Relaxed surfaces of Mg3Ti9O20 (Cm)

Miller indices refer to the conventional cell with roughly a = 7.5 Å, b = 20.0 Å, c = 5.2 Å, beta = 111.1°. A slab's termination, or an adsorbate's site, needn't be the most stable one. Unless it was free, the lattice is the bulk crystal's, which may come from another functional.

A (061) slab (12 Mg, 80 O and 36 Ti atoms, net moment 5 μB), relaxed in PBEsol with the first 54 atoms held:
128
Lattice="7.5014 0 0 -1.8687 17.6215 0 0 0 25.38" pbc="T T F"
O 5.626 15.644 10.833
O 1.872 15.66 10.804
Mg 1.871 9.927 10.882
Mg 5.622 9.939 10.899
O 1.868 4.087 11.059
O 5.621 4.055 11.063
Ti -0.014 15.189 11.067
Ti 3.765 15.205 11.052
Ti 1.863 6.238 11.226
Ti 5.626 6.249 11.181
Ti -0.018 3.673 11.404
Ti 3.76 3.693 11.395
O 3.749 5.789 11.449
O -0.01 5.817 11.451
Ti 0.002 12.331 11.484
Ti 3.74 12.285 11.478
Ti 1.873 17.606 11.672
Mg 5.629 17.617 11.665
O 1.868 11.925 11.79
O 5.626 11.916 11.817
O 3.742 1.886 11.933
O -0.006 1.963 11.965
O 0.068 16.993 12.094
O 3.681 16.963 12.115
O -0.001 14.053 12.462
O 3.746 14.055 12.546
O 1.862 9.503 12.834
O 5.629 9.511 12.875
O 1.869 6.622 13.156
O 5.62 6.631 13.17
O 3.751 3.94 13.316
O -0.016 3.976 13.337
O 3.745 11.671 13.546
Mg 3.745 5.938 13.624
Mg -0.006 5.95 13.641
O -0.003 11.655 13.575
O -0.007 0.066 13.805
O 3.741 0.098 13.801
Ti 1.859 11.2 13.809
Ti 5.638 11.215 13.794
Ti -0.003 2.26 13.923
Ti 3.736 2.249 13.968
Ti -0.014 17.306 14.146
Ti 3.765 17.325 14.137
O 1.863 1.828 14.193
O 5.622 1.8 14.191
Ti 1.875 8.342 14.226
Ti 5.614 8.296 14.22
Mg 0.001 13.628 14.407
Ti 3.746 13.617 14.414
O 3.741 7.935 14.532
O -0.002 7.927 14.559
O 3.746 15.518 14.675
O -0.001 15.596 14.707
O 5.636 17.529 7.346
O 1.858 17.538 7.409
O 0.001 11.763 7.729
O 3.742 11.763 7.737
O 1.881 14.544 7.871
O 5.618 14.558 7.874
O 5.596 2.072 8.082
O 1.892 2.183 8.057
Mg -0.014 13.732 8.112
Mg 3.761 13.728 8.13
O -0.014 8.084 8.185
O 3.755 8.086 8.173
Ti -0.026 1.447 8.318
Ti 3.767 1.462 8.343
Ti -0.002 10.267 8.537
Ti 3.744 10.26 8.529
O 1.872 9.764 8.649
Ti 5.631 16.209 8.65
Ti 1.87 7.698 8.67
Ti 5.62 7.723 8.7
O 5.621 9.792 8.658
Ti 1.867 16.165 8.666
O 1.869 5.784 8.909
Mg 5.619 3.908 9.017
Ti 1.864 3.917 9.089
O 5.62 5.945 9.095
O -0.001 15.993 9.116
O 3.749 15.994 9.148
O 0.044 3.416 9.346
O 3.692 3.412 9.367
O -0.004 0.478 9.745
O 3.748 0.473 9.844
O -0.006 13.483 10.094
O 3.751 13.483 10.129
O -0.005 10.599 10.417
O 3.747 10.592 10.421
O 1.883 7.941 10.543
O 5.614 7.977 10.546
O 1.901 12.986 14.85
O 5.596 12.985 14.866
O 1.881 10.084 15.206
O 5.608 10.087 15.271
O 0.01 5.537 15.577
O 3.725 5.539 15.57
O -0.007 2.603 15.881
O 3.74 2.584 15.876
O 5.618 -0.002 16.187
O -0.012 17.591 16.187
Mg 1.858 2.064 16.269
Mg 5.626 2.056 16.265
O 5.616 7.659 16.254
O 1.87 7.714 16.373
Ti 3.739 15.807 16.546
Ti -0.002 7.268 16.647
Ti 3.738 7.271 16.645
O -0.019 13.699 16.597
Ti -0.003 15.801 16.573
O 3.753 13.67 16.656
Ti 1.868 13.249 16.774
Ti 5.619 13.24 16.756
Ti -0.008 4.44 16.96
Ti 3.742 4.451 16.967
Ti 5.618 9.745 17.086
O 1.871 15.4 17.071
O 5.614 15.357 17.061
Mg 1.864 9.78 17.166
O 1.874 3.874 17.272
O 5.611 3.879 17.257
O -0.162 9.1 17.457
O 3.896 9.101 17.459
O 5.624 11.581 17.492
O 1.852 11.745 17.576
O -0.017 6.03 17.954
O 3.752 6.037 17.953

A (100) slab (9 Mg, 60 O and 27 Ti atoms, net moment 3.5 μB), relaxed in PBEsol with the first 32 atoms held:
96
Lattice="5.1904 0 0 0 19.9634 0 0 0 23.8852" pbc="T T F"
O 3.786 1.803 10.848
O 3.786 18.16 10.848
O 3.758 8.164 10.856
O 3.758 11.8 10.856
O 2.919 4.999 11.182
O 2.919 14.964 11.182
Mg 2.711 0 11.268
Ti 2.721 9.982 11.258
Ti 2.164 3.143 11.48
Ti 2.192 6.807 11.457
Ti 2.192 13.156 11.457
Ti 2.164 16.82 11.48
O 1.356 1.362 11.79
O 1.398 8.69 11.77
O 1.398 11.274 11.77
O 1.356 18.602 11.79
O 0.531 3.633 12.098
O 0.553 6.387 12.107
O 0.553 13.576 12.107
O 0.531 16.331 12.098
Ti 4.931 1.868 12.401
Ti 4.922 8.11 12.435
Ti 4.922 11.854 12.435
Ti 4.931 18.096 12.401
Mg 4.368 5.001 12.632
Mg 4.368 14.962 12.632
O 4.102 9.982 12.663
O 4.117 0 12.804
O 3.311 3.121 13.037
O 3.335 6.878 13.036
O 3.335 13.086 13.036
O 3.311 16.842 13.037
O 2.214 1.754 7.384
O 2.256 8.094 7.415
O 2.256 11.87 7.415
O 2.214 18.21 7.384
O 1.421 4.976 7.654
O 1.421 14.987 7.654
Mg 1.319 9.982 7.829
Ti 1.393 0 7.873
Ti 0.897 3.153 8.032
Ti 0.894 6.8 8.049
Ti 0.894 13.164 8.049
Ti 0.897 16.811 8.032
O 5.079 8.614 8.062
O 5.079 11.349 8.062
O 5.129 1.28 8.192
O 5.129 18.683 8.192
O 4.323 3.569 8.508
O 4.323 16.394 8.508
O 4.34 6.372 8.613
O 4.34 13.591 8.613
Ti 3.53 8.091 8.79
Ti 3.53 11.872 8.79
Ti 3.52 1.88 8.867
Ti 3.52 18.083 8.867
Mg 3.03 4.97 9.116
Mg 3.03 14.993 9.116
O 2.639 0 9.254
O 2.723 9.982 9.322
O 1.916 3.145 9.564
O 1.885 6.813 9.572
O 1.885 13.151 9.572
O 1.916 16.818 9.564
O 0.004 1.814 14.301
O 0.037 8.225 14.304
O 0.037 11.738 14.304
O 0.004 18.15 14.301
O 4.313 4.973 14.677
O 4.313 14.99 14.677
Ti 4.125 0 14.804
Mg 4.059 9.982 14.79
Ti 3.598 3.169 15.023
Ti 3.598 16.795 15.023
Ti 3.565 6.843 15.085
Ti 3.565 13.12 15.085
O 2.824 1.308 15.315
O 2.76 8.586 15.292
O 2.76 11.377 15.292
O 2.824 18.655 15.315
Ti 0.995 1.846 15.844
O 2.014 3.585 15.756
O 2.016 6.348 15.832
Ti 1.021 8.179 15.838
Ti 1.021 11.784 15.838
O 2.016 13.616 15.832
O 2.014 16.378 15.756
Ti 0.995 18.118 15.844
Mg 0.588 4.987 16.054
Mg 0.588 14.976 16.054
O 0.423 0 16.206
O 0.503 9.982 16.276
O 4.863 3.064 16.478
O 4.854 6.91 16.459
O 4.854 13.053 16.459
O 4.863 16.899 16.478

A (20-1) slab (9 Mg, 60 O and 27 Ti atoms, net moment 3.4 μB), relaxed in PBEsol with the first 32 atoms held:
96
Lattice="10.384 0 0 -5.192 9.9817 0 0 0 23.8926" pbc="T T F"
O 7.29 3.121 10.847
O 2.098 6.86 10.847
O 2.08 3.104 10.862
O -3.112 6.878 10.862
O 1.262 0 11.103
O 6.538 0 11.217
Mg 1.045 4.98 11.259
Mg 6.237 5.001 11.259
Ti 0.503 1.872 11.486
Ti 5.665 1.868 11.468
Ti 0.473 8.114 11.468
Ti 5.695 8.11 11.486
O -0.325 3.595 11.798
O 4.877 3.633 11.776
O -0.315 6.349 11.776
O 4.867 6.387 11.798
O 9.207 1.292 12.118
O 4.059 1.362 12.105
O -1.133 8.62 12.105
O 4.015 8.69 12.118
Ti 3.254 3.143 12.42
Ti 8.409 3.174 12.421
Ti -1.938 6.838 12.42
Ti 3.217 6.807 12.421
Mg 2.707 0 12.631
Ti 7.884 0 12.631
O 2.495 4.999 12.708
O 7.687 4.982 12.708
O 1.629 1.803 13.046
O 6.847 1.818 13.033
O -3.563 8.178 13.046
O 1.655 8.164 13.033
O 5.736 3.043 7.449
O 0.566 3.094 7.408
O 0.544 6.939 7.449
O 5.758 6.888 7.408
O 4.866 0 7.615
O 10.198 0 7.667
Mg 4.824 4.948 7.844
Mg -0.368 5.034 7.844
Ti -0.771 1.85 8.031
Ti 4.421 8.132 8.031
Ti 4.387 1.796 8.077
O 3.39 3.559 8.12
O -1.789 3.656 8.074
O 3.403 6.326 8.074
O -1.802 6.422 8.12
Ti -0.805 8.185 8.077
O 2.565 1.306 8.607
O 7.866 1.398 8.569
O 2.674 8.584 8.569
O -2.627 8.676 8.607
Ti 7.059 3.124 8.824
Ti 1.794 3.178 8.849
Ti -3.398 6.804 8.849
Ti 1.867 6.857 8.824
Ti 1.259 0 9.1
Mg 6.578 0 9.104
O 1.1 4.978 9.217
O 6.292 5.003 9.217
O 5.391 1.728 9.59
O 0.194 1.834 9.594
O 5.386 8.148 9.594
O 0.199 8.254 9.59
O 3.514 3.163 14.321
O 8.699 3.153 14.324
O -1.678 6.819 14.321
O 3.507 6.829 14.324
O 7.894 0 14.557
O 2.759 0 14.652
Mg 2.385 5 14.776
Mg 7.577 4.982 14.776
Ti 1.871 1.889 15.044
Ti -3.321 8.093 15.044
Ti 7.099 1.884 15.084
Ti 1.907 8.097 15.084
O 1.084 3.61 15.32
O 6.271 3.577 15.347
O 1.079 6.405 15.347
O 6.276 6.372 15.32
O 5.485 1.281 15.727
O 0.293 8.701 15.727
O 0.328 1.365 15.787
Ti -0.666 3.171 15.846
Ti 4.526 6.81 15.846
O 5.52 8.617 15.787
Ti 4.514 3.168 15.851
Ti -0.678 6.813 15.851
Ti 4.021 0 16.019
Mg 9.29 0 16.052
O -1.202 4.998 16.236
O 3.99 4.984 16.236
O 3.207 1.774 16.498
O 8.344 1.86 16.475
O 3.152 8.121 16.475
O -1.985 8.208 16.498

A (021) slab (9 Mg, 60 O and 27 Ti atoms, net moment 1.3 μB), relaxed in PBEsol with the first 36 atoms held:
96
Lattice="7.5014 0 0 1.8776 11.0935 0 0 0 27.9647" pbc="T T F"
O 1.869 3.886 11.716
O 5.623 3.969 11.705
O 1.878 6.355 11.903
O 5.612 6.396 11.904
Ti 1.869 2.104 12.429
Mg 5.625 2.11 12.417
O 3.745 11.077 12.637
O 7.499 11.077 12.669
O 3.677 1.764 13.132
O 7.565 1.779 13.099
O 1.862 8.84 13.089
O 5.629 8.867 13.121
Ti 1.859 10.798 13.098
Ti 5.638 10.803 13.077
Ti 1.863 5.207 13.306
Ti 5.626 5.194 13.261
O 3.749 4.927 13.722
O 7.492 4.953 13.709
O 5.621 3.229 14.243
O 1.868 3.255 14.223
Ti 3.76 3.078 14.711
Ti 7.483 3.065 14.728
O 1.869 6.495 14.794
O 5.62 6.51 14.801
Ti 1.875 8.519 14.873
Ti 5.614 8.476 14.891
O 1.872 10.499 14.873
O 5.62 10.542 14.944
O 3.741 8.317 15.34
O 7.5 8.323 15.368
Mg 3.745 6.132 15.538
Mg 7.495 6.151 15.547
O 3.742 1.773 16.072
O 7.496 1.856 16.061
O 3.751 4.242 16.258
O 7.485 4.284 16.259
O 7.511 5.789 7.486
O 3.744 6.014 7.461
Mg 3.749 4.131 8.116
O 3.733 2.084 8.231
O 7.516 2.135 8.157
Ti 7.495 4.133 8.282
O 5.655 3.846 8.687
O 1.84 3.857 8.709
O 3.74 11.017 8.719
O 7.506 10.98 8.66
Ti 5.6 1.745 8.76
Ti 1.901 1.77 8.78
Ti 3.753 6.87 8.937
Ti 7.509 6.835 9.029
O 1.88 7.078 9.329
O 5.63 7.062 9.343
O 3.755 5.166 9.947
O 7.488 5.052 9.983
Ti 1.894 5.239 10.369
Ti 5.595 5.205 10.397
O 7.5 8.621 10.387
O 3.753 8.653 10.428
Ti 7.507 10.541 10.411
O 5.618 1.526 10.493
Ti 3.743 10.524 10.459
O 1.883 1.579 10.58
O 1.867 10.466 10.963
O 5.632 10.473 10.991
Mg 1.869 8.266 11.145
Mg 5.633 8.275 11.151
Ti 5.619 11.047 16.799
Mg 9.37 11.076 16.798
O 5.617 8.962 17.011
O 1.872 8.965 17.07
O 3.748 6.716 17.449
O 7.491 6.717 17.458
Ti 3.728 8.697 17.536
Ti 7.512 8.699 17.539
O 3.849 10.747 17.467
O 7.39 10.748 17.468
Ti 3.743 3.089 17.636
Ti 7.493 3.095 17.596
O 1.861 2.957 18.004
O 5.624 2.957 18.003
O 3.742 1.133 18.584
O 7.494 1.104 18.616
Ti 1.853 1.314 19.048
Ti 5.632 1.315 19.048
O 3.743 4.345 19.178
O 7.494 4.364 19.187
Ti 3.745 6.441 19.215
Ti 7.493 6.435 19.218
O 3.742 8.326 19.282
O 7.497 8.326 19.287
Mg 1.864 4.104 19.811
Mg 5.623 4.103 19.812
O 1.875 6.149 19.765
O 5.611 6.149 19.769
O 1.875 2.187 20.502
O 5.609 2.187 20.503

A (041) slab (9 Mg, 60 O and 27 Ti atoms, net moment 4.3 μB), relaxed in PBEsol with the first 38 atoms held:
96
Lattice="7.5014 0 0 0.0044 13.9054 0 0 0 25.1716" pbc="T T F"
Ti 0.002 2.237 10.518
Ti 3.74 2.234 10.565
O 3.745 0.093 10.825
O 7.499 0.062 10.836
O 5.626 1.838 10.872
O 1.868 1.867 10.868
Ti 1.864 13.661 11.245
Ti 5.642 13.678 11.233
O 0.005 5.768 11.536
O 3.739 5.753 11.497
O 1.875 8.008 11.799
O 5.623 8.018 11.768
Ti 0.014 7.62 12.1
Ti 3.737 7.609 12.119
O 5.624 12.013 12.116
O 1.877 12.095 12.132
Mg 1.878 10.107 12.226
Ti 5.624 10.098 12.235
O 3.747 2.991 12.382
O 7.498 3.003 12.393
O 3.819 9.579 12.77
O 7.432 9.554 12.796
Mg 1.871 2.429 12.989
Mg 5.622 2.413 12.974
O 1.862 0.433 13.081
O 5.629 0.394 13.067
Ti 7.491 4.842 13.094
Ti 3.752 4.889 13.091
O 1.876 4.547 13.5
O 5.619 4.551 13.471
O 3.75 6.77 13.711
O 7.497 6.788 13.792
Ti 1.879 12.772 13.993
Ti 5.618 12.77 14.04
O 1.875 10.598 14.31
O 5.623 10.628 14.299
O 3.745 12.402 14.343
O 7.504 12.374 14.347
O 1.859 3.051 7.212
O 5.628 3.053 7.21
Ti 3.753 2.823 7.683
Ti 7.502 2.88 7.734
O 1.883 9.132 7.988
O 5.616 9.146 8.047
O 3.772 11.449 8.223
O 3.752 1.118 8.344
O 7.482 11.369 8.258
O 7.495 1.336 8.56
Ti 1.849 10.838 8.639
Ti 5.653 10.852 8.659
Mg 7.502 13.289 8.903
Ti 3.747 13.285 8.957
O 1.876 6.372 9.084
O 5.623 6.357 9.092
O 1.916 12.888 9.318
O 5.584 12.878 9.345
O 3.749 3.681 9.384
O 7.5 3.752 9.373
Mg 3.737 5.735 9.533
Ti 1.885 8.146 9.54
Mg 0.011 5.785 9.559
Ti 5.614 8.107 9.568
O 3.749 7.986 10.034
O 7.501 7.973 10.058
O 1.867 10.162 10.235
O 5.635 10.179 10.33
Ti 3.736 10.341 14.743
Ti 0.024 10.335 14.809
O 1.871 2.386 14.977
O 5.619 2.386 14.97
O 7.494 4.599 15.228
O 3.749 4.634 15.307
Ti 1.883 4.267 15.683
Ti 5.609 4.266 15.681
Mg 3.745 6.71 15.667
Ti 7.494 6.664 15.654
O 7.486 8.605 15.706
O 3.754 8.733 15.822
O 1.874 13.527 15.832
O 5.624 13.513 15.83
O 1.747 6.198 16.15
O 5.744 6.197 16.152
Mg 0.006 13.091 16.31
Mg 3.742 13.119 16.313
Ti 1.866 1.591 16.561
Ti 5.624 1.6 16.564
O 3.748 11.131 16.638
O 7.499 11.093 16.62
O 3.751 1.126 16.982
O 7.49 1.116 16.979
O 1.867 3.342 17.221
O 5.625 3.345 17.219
Ti 7.5 9.463 17.446
Ti 3.751 9.553 17.46
O 1.877 9.326 17.957
O 5.62 9.329 17.964

A (171) slab (15 Mg, 100 O and 45 Ti atoms, net moment 7.1 μB), relaxed in PBEsol with the first 64 atoms held:
160
Lattice="10.5506 0 0 2.2275 15.6441 0 0 0 26.7926" pbc="T T F"
O 9.403 12.308 11.275
Ti 2.228 9.259 11.441
O 4.193 9.364 11.354
Ti 8.629 14.32 11.37
Ti 1.308 6.273 11.49
O 1.577 11.054 11.631
O 8.939 3.262 11.742
O 4.402 4.017 11.731
O 9.971 6.004 11.797
O 5.463 6.756 11.838
O 4.478 14.505 11.812
Mg 1.592 0.733 12.038
Ti 2.511 3.692 11.972
O 10.096 0.636 12.116
O 7.182 13.3 12.146
Ti 7.973 11.307 12.17
O 11.516 8.112 12.391
O 6.086 10.955 12.378
Ti 5.291 13.003 12.421
Mg 9.445 7.946 12.53
Ti 8.541 4.97 12.564
O 5.583 1.919 12.806
O 8.777 9.807 12.756
O 1.087 2.69 12.853
O 6.623 4.688 12.868
O 2.112 5.419 12.855
O 11.719 13.15 12.886
Ti 9.734 2.319 13.07
Mg 11.037 15.039 13.12
O 3.867 11.951 13.241
O 8.991 14.944 13.201
Ti 4.656 10.009 13.251
O 8.078 6.714 13.55
O 2.738 9.658 13.471
Ti 6.113 6.609 13.637
Ti 1.964 11.67 13.566
Ti 5.193 3.623 13.686
O 5.463 8.404 13.827
O 2.273 0.612 13.938
O 8.288 1.367 13.927
O 3.306 3.353 13.993
O 9.348 4.106 14.034
O 8.363 11.855 14.008
Ti 6.396 1.041 14.168
Mg 7.705 13.727 14.234
O 11.068 10.65 14.342
O 5.658 13.63 14.312
Ti 1.308 8.657 14.366
O 4.851 5.462 14.587
O 9.971 8.305 14.574
Ti 9.176 10.353 14.617
Mg 2.779 5.295 14.726
Ti 1.875 2.319 14.76
O 4.972 0.04 15.049
O 2.112 7.157 14.952
O 11.696 14.913 15.002
O 10.508 2.038 15.064
O 5.997 2.769 15.051
O 5.053 10.499 15.082
Mg 4.372 12.388 15.316
Ti 5.296 15.313 15.266
Ti 8.541 7.359 15.447
O 7.752 9.301 15.437
O 2.326 12.294 15.397
O 12.06 11.403 7.236
O 4.979 4.226 7.289
O 11.577 8.558 7.388
O 7.36 2.441 7.526
O 8.532 15.495 7.503
Ti 7.889 0.695 7.93
Mg 4.098 5.842 7.853
O 2.162 5.868 7.927
Ti 5.691 2.908 8.122
Mg 11.925 13.135 8.115
Ti 11.235 10.177 8.169
O 11.471 15.042 8.205
O 1.728 2.602 8.383
O 8.359 7.287 8.4
O 9.237 10.184 8.437
O 3.808 7.843 8.469
Ti 1.905 7.554 8.628
O 4.439 1.58 8.719
Mg 1.035 4.445 8.711
Ti 7.333 15.233 8.842
O 5.386 14.965 8.888
O 9.627 4.639 9.007
Ti 2.523 1.357 9.22
Ti 8.006 8.834 9.286
O 10.744 12.078 9.275
O 8.053 13.504 9.289
Ti 8.885 11.868 9.445
O 5.101 5.947 9.545
O 8.68 1.397 9.596
O 6.11 8.794 9.574
Ti 9.213 6.282 9.702
O 11.013 6.844 9.685
O 1.64 9.483 9.655
Mg 8.313 3.374 9.803
O 1.042 0.318 9.947
O 6.208 3.36 9.879
O 2.3 13.542 9.929
Ti 4.149 14.047 10.033
Ti 4.641 7.709 10.138
Ti 11.918 15.638 10.114
O 7.591 10.802 10.267
Mg 5.595 10.559 10.441
O 4.919 12.455 10.444
O 5.596 0.131 10.611
O 1.703 4.562 10.605
O 7.734 5.369 10.697
O 2.746 7.358 10.716
O 8.734 8.114 10.692
Mg 4.98 2.051 10.927
O 2.917 1.936 10.99
Ti 5.855 5.088 10.961
Ti 11.395 12.671 11.035
O 10.554 14.564 10.98
O 1.413 4.047 15.727
O 6.629 7.042 15.7
Ti 5.824 9.022 15.844
Ti 9.073 1.003 15.949
Ti 9.914 3.898 15.918
O 9.368 5.764 15.967
O 8.521 13.647 16.055
O 7.194 0.715 16.172
O 2.636 1.433 16.223
O 1.769 9.203 16.315
Mg 11.557 11.108 16.318
Ti 5.191 5.945 16.444
Ti 12.408 14.09 16.402
O 3.796 14.288 16.384
O 9.595 10.94 16.462
O 8.609 2.835 16.614
O 3.309 5.572 16.733
Ti 2.571 7.604 16.719
O 4.427 7.899 16.721
Mg 6.568 2.806 16.94
O 5.625 12.526 16.886
Ti 8.079 15.358 17.029
O 6.183 15.057 17.138
O 9.821 0.06 17.283
O 5.999 4.695 17.277
O 11.179 12.914 17.308
O 9.012 7.889 17.368
Mg 8.292 9.779 17.396
Ti 9.279 12.827 17.435
Ti 1.886 4.54 17.53
Ti 10.139 6.423 17.631
O 6.228 9.827 17.567
O 5.226 1.501 17.819
O 10.546 4.524 17.784
Ti 3.378 1.389 17.947
O 1.433 6.69 17.968
Ti 4.868 14.104 18.115
Ti 6.196 11.599 18.241
O 2.684 3.119 18.288
O 8.86 14.406 18.345
O 8.04 11.676 18.38
O 2.504 0.133 18.949
O 5.191 12.732 19.318

A (010) slab (6 Mg, 40 O and 18 Ti atoms, net moment 1.8 μB), relaxed in PBEsol with the first 32 atoms held:
64
Lattice="5.1904 0 0 -2.4832 6.9959 0 0 0 33.3159" pbc="T T F"
O 3.839 0.517 12.344
O 0.044 3.995 12.275
O 2.404 3.081 12.801
O -1.404 6.571 12.786
Ti 2.224 1.128 12.851
Ti -1.622 4.66 12.855
Ti 4.647 0.207 14.126
O 0.604 1.764 14.104
O 1.982 5.261 14.087
Ti 0.838 3.682 14.157
O 3.014 0.825 14.615
O -0.801 4.332 14.577
Mg 1.661 1.359 15.984
O 1.565 3.407 15.965
Mg 3.014 4.857 15.963
O -2.272 6.905 15.982
O -0.823 4.323 17.332
O 3.036 0.834 17.37
Ti 4.675 0.184 17.79
Ti 0.81 3.705 17.821
O 1.958 5.262 17.843
O 0.628 1.763 17.861
Ti 2.215 1.162 19.092
Ti -1.613 4.626 19.096
O -1.432 6.579 19.146
O 2.433 3.073 19.161
O 0.003 4.015 19.603
O 3.881 0.497 19.673
O 1.395 1.39 20.964
Mg 1.357 3.493 20.964
O 2.764 5.029 20.964
Ti -2.469 6.981 20.964
O 3.059 0.808 7.348
O -0.774 4.313 7.403
O 0.571 1.788 7.807
O 1.925 5.27 7.828
Ti 4.615 0.218 8.047
Ti 0.786 3.7 8.054
Ti 2.166 1.144 8.917
Ti 3.496 4.685 8.941
O 2.413 3.067 9.208
O -1.393 6.572 9.197
O 3.826 0.523 9.647
O 0.028 3.997 9.72
O 1.388 1.553 10.998
Ti 1.386 3.466 11.03
O 2.703 4.885 10.982
Mg -2.461 6.983 11.008
O 3.871 0.499 22.254
O -0.007 4.018 22.325
Ti 2.222 1.159 22.805
O 2.434 3.071 22.779
Ti -1.611 4.627 22.802
O -1.429 6.578 22.79
O 0.576 1.779 24.002
O 1.91 5.284 24.024
Ti 0.804 3.704 24.141
Ti 4.667 0.191 24.154
O 3.033 0.837 24.616
O -0.826 4.324 24.648
Mg 1.55 1.411 25.737
Mg 2.881 4.899 25.751
O -2.162 6.867 25.848
O 1.659 3.365 25.852

A (021) slab (9 Mg, 60 O and 27 Ti atoms, net moment 2.9 μB), relaxed in PBEsol with the first 46 atoms held:
96
Lattice="7.5014 0 0 1.8776 11.0935 0 0 0 29.0904" pbc="T T F"
O 3.748 5.341 11.725
O 7.496 5.367 11.705
Ti 1.887 5.191 12.193
Ti 5.61 5.178 12.21
O 3.747 8.622 12.283
O 7.498 8.607 12.276
O 5.623 1.518 12.355
O 1.869 1.561 12.427
Ti 3.74 10.588 12.373
Ti 7.503 10.631 12.355
O 1.868 10.429 12.823
O 5.626 10.435 12.851
Mg 1.871 8.244 13.02
Mg 5.622 8.263 13.029
O 5.623 3.969 13.543
O 1.869 3.886 13.554
O 1.878 6.355 13.74
O 5.612 6.396 13.741
Ti 1.869 2.104 14.267
Mg 5.625 2.11 14.255
O 3.745 11.077 14.474
O 7.499 11.077 14.507
O 7.565 1.779 14.937
O 1.862 8.84 14.927
Ti 1.859 10.798 14.936
Ti 5.638 10.803 14.915
O 3.677 1.764 14.969
O 5.629 8.867 14.959
Ti 1.863 5.207 15.144
Ti 5.626 5.194 15.099
O 7.492 4.953 15.547
O 3.749 4.927 15.559
O 5.621 3.229 16.081
O 1.868 3.255 16.061
Ti 3.76 3.078 16.548
Ti 7.483 3.065 16.566
O 1.869 6.495 16.632
O 5.62 6.51 16.639
Ti 1.875 8.519 16.711
Ti 5.614 8.476 16.729
O 1.872 10.499 16.71
O 5.62 10.542 16.782
O 3.741 8.317 17.178
O 7.5 8.323 17.206
Mg 3.745 6.132 17.376
Mg 7.495 6.151 17.385
O 1.874 6.933 7.332
O 5.656 6.926 7.338
Ti 7.497 6.805 7.847
Ti 3.74 6.991 7.913
O 7.512 5.216 8.796
O 3.742 5.753 9.155
O 7.504 7.964 9.236
O 3.744 8.246 9.21
O 7.508 2.108 10.002
O 3.74 2.047 10.057
Mg 3.748 4.062 10.122
Ti 7.499 4.056 10.166
Ti 1.896 1.716 10.599
Ti 5.593 1.697 10.589
O 3.749 10.989 10.604
O 7.497 10.957 10.567
O 1.84 3.792 10.717
O 5.657 3.805 10.672
Ti 3.751 7.26 10.737
Ti 7.493 7.317 10.893
O 1.878 7.014 11.185
O 5.617 7.032 11.176
O 3.728 1.753 17.919
O 7.496 1.877 18.012
O 3.746 4.274 18.074
O 7.488 4.323 18.088
Ti 5.615 11.056 18.586
Mg 9.37 11.068 18.572
O 5.617 8.942 18.82
O 1.871 8.989 18.869
O 3.852 10.749 19.19
O 7.385 10.749 19.185
O 3.742 6.767 19.293
O 7.495 6.768 19.307
Ti 3.735 8.795 19.321
Ti 7.504 8.801 19.315
Ti 3.741 3.076 19.435
Ti 7.493 3.165 19.426
O 1.856 2.887 19.927
O 5.629 2.887 19.924
O 3.742 4.415 21.027
O 7.493 4.431 21.044
Ti 3.743 6.614 21.053
Ti 7.493 6.629 21.066
O 3.741 8.451 21.098
O 7.496 8.461 21.101
Mg 1.871 4.353 21.279
Mg 5.614 4.353 21.276
O 1.87 6.304 21.577
O 5.615 6.304 21.576
